Relaxed surfaces of KMo2Ta2N16Si8 (Cmcm)

Miller indices refer to the conventional cell with roughly a = 5.8 Å, b = 10.1 Å, c = 24.2 Å. A slab's termination, or an adsorbate's site, needn't be the most stable one. Unless it was free, the lattice is the bulk crystal's, which may come from another functional.

A (001) slab (4 K, 8 Mo, 64 N, 32 Si and 8 Ta atoms), relaxed in r2SCAN:
116
Lattice="5.8403 0 0 0.002 10.1168 0 0 0 39.7418" pbc="T T F"
K 0.017 10.104 8.058
N 0.012 1.657 10.299
N 2.931 1.666 10.323
N 1.472 4.198 10.306
N 4.392 4.199 10.319
N 0.011 6.738 10.316
N 2.933 6.735 10.3
N 1.462 9.269 10.304
N 4.404 9.268 10.292
Si 1.475 5.885 10.842
Si 4.389 5.887 10.842
Si 2.935 8.407 10.85
Si 1.478 0.837 10.893
Si 4.384 0.835 10.892
Si 0.014 3.366 10.85
Si 2.93 3.368 10.85
Si 0.011 8.401 10.885
N 1.469 0.828 12.583
N 4.398 0.823 12.577
N 0.017 3.347 12.557
N 2.931 3.354 12.563
N 1.476 5.887 12.55
N 4.392 5.891 12.556
N 0.011 8.424 12.576
N 2.938 8.423 12.552
Mo 1.475 2.517 13.824
Ta 4.397 2.515 13.824
Ta 0.018 5.04 13.809
Mo 2.935 5.044 13.807
Ta 1.481 7.572 13.817
Mo 4.393 7.571 13.818
Mo 0.017 10.101 13.83
Ta 2.937 10.098 13.831
N 1.469 0.83 15.077
N 4.398 0.827 15.082
N 0.017 3.359 15.09
N 2.93 3.366 15.067
N 1.479 5.883 15.066
N 4.389 5.886 15.061
N 0.012 8.415 15.071
N 2.938 8.411 15.092
Si 1.474 0.834 16.777
Si 4.388 0.832 16.777
Si 0.013 3.359 16.797
Si 2.93 3.356 16.769
Si 1.469 5.889 16.762
Si 4.395 5.891 16.763
Si 0.011 8.412 16.772
Si 2.934 8.415 16.799
N 0.012 1.665 17.349
N 2.93 1.676 17.317
N 1.48 4.207 17.341
N 4.384 4.208 17.33
N 0.011 6.729 17.308
N 2.933 6.72 17.339
N 1.465 9.264 17.335
N 4.401 9.263 17.347
K 2.921 5.061 19.865
K 0.002 10.114 19.877
N 1.441 0.851 22.401
N 4.378 0.851 22.412
N 2.909 3.393 22.393
N 5.831 3.383 22.425
N 1.459 5.911 22.406
N 4.362 5.912 22.394
N 2.912 8.446 22.434
N 5.831 8.455 22.403
Si 2.908 1.7 22.945
Si 5.829 6.76 22.943
Si 5.832 1.702 22.973
Si 1.448 4.225 22.965
Si 4.373 4.227 22.965
Si 2.913 6.763 22.97
Si 1.454 9.286 22.98
Si 4.369 9.285 22.979
N 5.826 6.764 24.649
N 2.904 1.699 24.652
N 5.831 1.692 24.675
N 1.452 4.228 24.665
N 4.363 4.232 24.66
N 2.911 6.76 24.671
N 1.444 9.293 24.676
N 4.375 9.289 24.681
Ta 2.904 0.018 25.932
Mo 5.827 0.015 25.935
Mo 1.446 2.542 25.918
Ta 4.364 2.544 25.918
Mo 2.907 5.075 25.912
Ta 5.826 5.078 25.91
Ta 1.443 7.604 25.924
Mo 4.37 7.605 25.924
N 2.904 1.712 27.185
N 5.831 1.705 27.179
N 1.452 4.231 27.159
N 4.363 4.235 27.165
N 2.912 6.751 27.166
N 5.826 6.752 27.19
N 1.447 9.288 27.191
N 4.372 9.284 27.186
Si 1.443 4.222 28.849
Si 4.377 4.224 28.85
Si 2.908 1.692 28.891
Si 5.832 1.691 28.892
Si 2.912 6.774 28.857
Si 5.829 6.768 28.892
Si 1.448 9.29 28.9
Si 4.374 9.288 28.9
N 1.449 0.86 29.435
N 4.37 0.859 29.423
N 2.909 3.402 29.443
N 5.831 3.393 29.419
N 1.461 5.906 29.437
N 4.36 5.907 29.449
N 2.912 8.437 29.426
N 5.83 8.441 29.442
K 2.906 5.071 31.684

A (001) slab with O added as an adsorbate (4 K, 8 Mo, 64 N, 1 O, 32 Si and 8 Ta atoms), relaxed in r2SCAN with the first 99 atoms held:
117
Lattice="5.8403 0 0 0.002 10.1168 0 0 0 39.7418" pbc="T T F"
K 0.017 10.104 6.808
N 0.012 1.657 9.049
N 2.933 6.735 9.05
N 4.404 9.268 9.042
N 2.931 1.666 9.073
N 1.472 4.198 9.056
N 4.392 4.199 9.069
N 0.011 6.738 9.066
N 1.462 9.269 9.054
Si 1.478 0.837 9.643
Si 4.384 0.835 9.642
Si 0.014 3.366 9.6
Si 2.93 3.368 9.6
Si 1.475 5.885 9.592
Si 4.389 5.887 9.592
Si 0.011 8.401 9.635
Si 2.935 8.407 9.6
N 1.469 0.828 11.333
N 4.398 0.823 11.327
N 0.017 3.347 11.307
N 2.931 3.354 11.313
N 1.476 5.887 11.3
N 4.392 5.891 11.306
N 0.011 8.424 11.326
N 2.938 8.423 11.302
Mo 1.475 2.517 12.574
Ta 4.397 2.515 12.574
Ta 0.018 5.04 12.559
Mo 2.935 5.044 12.557
Ta 1.481 7.572 12.567
Mo 4.393 7.571 12.568
Mo 0.017 10.101 12.58
Ta 2.937 10.098 12.581
N 1.469 0.83 13.827
N 4.398 0.827 13.832
N 0.017 3.359 13.84
N 2.93 3.366 13.817
N 1.479 5.883 13.816
N 4.389 5.886 13.811
N 0.012 8.415 13.821
N 2.938 8.411 13.842
Si 1.474 0.834 15.527
Si 4.388 0.832 15.527
Si 0.013 3.359 15.547
Si 2.93 3.356 15.519
Si 1.469 5.889 15.512
Si 4.395 5.891 15.513
Si 0.011 8.412 15.522
Si 2.934 8.415 15.549
N 0.012 1.665 16.099
N 2.93 1.676 16.067
N 1.48 4.207 16.091
N 4.384 4.208 16.08
N 0.011 6.729 16.058
N 2.933 6.72 16.089
N 1.465 9.264 16.085
N 4.401 9.263 16.097
K 2.921 5.061 18.615
K 0.002 10.114 18.627
N 2.909 3.393 21.143
N 4.362 5.912 21.144
N 1.441 0.851 21.151
N 4.378 0.851 21.162
N 5.831 3.383 21.175
N 1.459 5.911 21.156
N 2.912 8.446 21.184
N 5.831 8.455 21.153
Si 2.908 1.7 21.695
Si 5.832 1.702 21.723
Si 1.448 4.225 21.715
Si 4.373 4.227 21.715
Si 2.913 6.763 21.72
Si 5.829 6.76 21.693
Si 1.454 9.286 21.73
Si 4.369 9.285 21.729
N 2.904 1.699 23.402
N 5.831 1.692 23.425
N 1.452 4.228 23.415
N 4.363 4.232 23.41
N 2.911 6.76 23.421
N 5.826 6.764 23.399
N 1.444 9.293 23.426
N 4.375 9.289 23.431
Ta 2.904 0.018 24.682
Mo 5.827 0.015 24.685
Mo 1.446 2.542 24.668
Ta 4.364 2.544 24.668
Mo 2.907 5.075 24.662
Ta 5.826 5.078 24.66
Ta 1.443 7.604 24.674
Mo 4.37 7.605 24.674
N 2.904 1.712 25.935
N 5.831 1.705 25.929
N 1.452 4.231 25.909
N 4.363 4.235 25.915
N 2.912 6.751 25.916
N 5.826 6.752 25.94
N 1.447 9.288 25.941
N 4.372 9.284 25.936
Si 4.362 4.222 27.638
Si 2.893 1.734 27.675
Si 5.832 1.733 27.676
Si 0.005 6.731 27.682
Si 2.887 6.729 27.67
Si 1.445 9.289 27.677
Si 4.368 9.287 27.673
N 4.363 0.862 28.142
N 2.909 8.436 28.144
N 1.443 0.866 28.165
N 2.929 3.389 28.226
N 5.79 3.386 28.227
N 1.447 5.931 28.224
N 4.364 5.901 28.176
N 5.824 8.439 28.158
Si 1.441 4.23 28.85
O 1.434 4.199 30.417
K 4.385 4.032 30.861

A (001) slab (4 K, 8 Mo, 64 N, 32 Si and 8 Ta atoms), relaxed in r2SCAN with the first 99 atoms held:
116
Lattice="5.8403 0 0 0.002 10.1168 0 0 0 39.7418" pbc="T T F"
K 0.017 10.104 6.808
N 0.012 1.657 9.049
N 2.933 6.735 9.05
N 4.404 9.268 9.042
N 2.931 1.666 9.073
N 1.472 4.198 9.056
N 4.392 4.199 9.069
N 0.011 6.738 9.066
N 1.462 9.269 9.054
Si 1.478 0.837 9.643
Si 4.384 0.835 9.642
Si 0.014 3.366 9.6
Si 2.93 3.368 9.6
Si 1.475 5.885 9.592
Si 4.389 5.887 9.592
Si 0.011 8.401 9.635
Si 2.935 8.407 9.6
N 1.469 0.828 11.333
N 4.398 0.823 11.327
N 0.017 3.347 11.307
N 2.931 3.354 11.313
N 1.476 5.887 11.3
N 4.392 5.891 11.306
N 0.011 8.424 11.326
N 2.938 8.423 11.302
Mo 1.475 2.517 12.574
Ta 4.397 2.515 12.574
Ta 0.018 5.04 12.559
Mo 2.935 5.044 12.557
Ta 1.481 7.572 12.567
Mo 4.393 7.571 12.568
Mo 0.017 10.101 12.58
Ta 2.937 10.098 12.581
N 1.469 0.83 13.827
N 4.398 0.827 13.832
N 0.017 3.359 13.84
N 2.93 3.366 13.817
N 1.479 5.883 13.816
N 4.389 5.886 13.811
N 0.012 8.415 13.821
N 2.938 8.411 13.842
Si 1.474 0.834 15.527
Si 4.388 0.832 15.527
Si 0.013 3.359 15.547
Si 2.93 3.356 15.519
Si 1.469 5.889 15.512
Si 4.395 5.891 15.513
Si 0.011 8.412 15.522
Si 2.934 8.415 15.549
N 0.012 1.665 16.099
N 2.93 1.676 16.067
N 1.48 4.207 16.091
N 4.384 4.208 16.08
N 0.011 6.729 16.058
N 2.933 6.72 16.089
N 1.465 9.264 16.085
N 4.401 9.263 16.097
K 2.921 5.061 18.615
K 0.002 10.114 18.627
N 2.909 3.393 21.143
N 4.362 5.912 21.144
N 1.441 0.851 21.151
N 4.378 0.851 21.162
N 5.831 3.383 21.175
N 1.459 5.911 21.156
N 2.912 8.446 21.184
N 5.831 8.455 21.153
Si 2.908 1.7 21.695
Si 5.832 1.702 21.723
Si 1.448 4.225 21.715
Si 4.373 4.227 21.715
Si 2.913 6.763 21.72
Si 5.829 6.76 21.693
Si 1.454 9.286 21.73
Si 4.369 9.285 21.729
N 2.904 1.699 23.402
N 5.831 1.692 23.425
N 1.452 4.228 23.415
N 4.363 4.232 23.41
N 2.911 6.76 23.421
N 5.826 6.764 23.399
N 1.444 9.293 23.426
N 4.375 9.289 23.431
Ta 2.904 0.018 24.682
Mo 5.827 0.015 24.685
Mo 1.446 2.542 24.668
Ta 4.364 2.544 24.668
Mo 2.907 5.075 24.662
Ta 5.826 5.078 24.66
Ta 1.443 7.604 24.674
Mo 4.37 7.605 24.674
N 2.904 1.712 25.935
N 5.831 1.705 25.929
N 1.452 4.231 25.909
N 4.363 4.235 25.915
N 2.912 6.751 25.916
N 5.826 6.752 25.94
N 1.447 9.288 25.941
N 4.372 9.284 25.936
Si 0.001 1.691 27.615
Si 2.898 1.694 27.616
Si 1.452 4.239 27.623
Si 4.368 4.25 27.6
Si 2.911 6.759 27.635
Si 5.83 6.761 27.646
Si 1.449 9.278 27.648
Si 4.373 9.275 27.649
N 1.449 0.862 28.195
N 4.37 0.869 28.196
N 2.917 3.384 28.195
N 5.823 3.383 28.182
N 1.453 5.91 28.166
N 4.368 5.91 28.18
N 2.912 8.442 28.172
N 5.83 8.445 28.189
K 4.375 2.574 30.437
